Relaxed point defects in Sr3Sn2Se5 (P-1)

Each is one defect in a periodic cell, named by the atoms that it adds and removes. Nearby atoms may have rearranged, and its site needn't be the most stable one. Unless it was free, the lattice is the bulk crystal's, which may come from another functional.

One Se vacancy (Se29Sn12Sr18), relaxed in r2SCAN+rVV10:
59
Lattice="3.848 8.51 -6.8956 7.7134 17.0274 0.0213 22.8589 17.0802 -13.7501" pbc="T T T"
Se 33.114 39.764 -20.6
Sn 24.175 23.191 -17.904
Se 25.592 26.376 -17.876
Se 28.159 32.069 -17.883
Sn 29.215 34.626 -17.93
Se 30.665 37.758 -17.877
Sn 27.082 28.595 -17.489
Se 22.868 23.895 -15.164
Se 25.575 29.5 -15.199
Sr 21.616 21.038 -15.117
Sr 24.201 26.71 -15.143
Sr 26.784 32.39 -15.144
Se 28.015 35.243 -15.117
Sr 25.418 22.763 -13.762
Sr 20.441 28.425 -13.755
Se 19.126 25.595 -13.692
Se 26.692 25.619 -13.716
Se 21.664 31.266 -13.682
Sr 19.058 18.819 -12.36
Se 20.282 21.67 -12.351
Sr 24.2 30.131 -12.37
Se 17.789 15.95 -12.34
Sr 21.641 24.428 -12.335
Se 22.984 27.26 -12.348
Sn 12.66 14.734 -11.084
Sn 17.827 26.099 -11.141
Se 14.063 17.86 -11.049
Sn 15.227 20.396 -11.023
Se 16.703 23.516 -11.018
Se 19.253 29.183 -11.014
Sn 19.182 22.251 -9.805
Sn 16.678 16.506 -9.671
Se 15.167 13.431 -9.639
Se 17.719 19.094 -9.624
Se 20.309 24.791 -9.612
Sn 21.726 27.923 -9.548
Sr 10.198 12.544 -8.296
Se 11.439 15.389 -8.261
Sr 12.863 18.114 -8.272
Se 14.045 21.003 -8.305
Sr 15.361 23.846 -8.259
Se 16.542 26.747 -8.211
Se 12.702 11.382 -6.908
Sr 13.963 14.241 -6.911
Sr 19.108 25.582 -6.878
Sr 8.997 19.852 -6.795
Se 11.58 18.72 -5.586
Se 6.374 7.408 -5.482
Sr 7.599 10.243 -5.493
Se 8.929 13.064 -5.458
Sr 10.21 15.922 -5.486
Sr 12.784 21.592 -5.471
Sn 7.71 13.655 -2.772
Se 3.66 4.795 -2.749
Sn 5.103 8.312 -2.738
Se 8.82 16.079 -2.723
Sn 10.298 19.33 -2.582
Se 1.319 2.81 -0.075
Sr 7.708 17.007 0.002
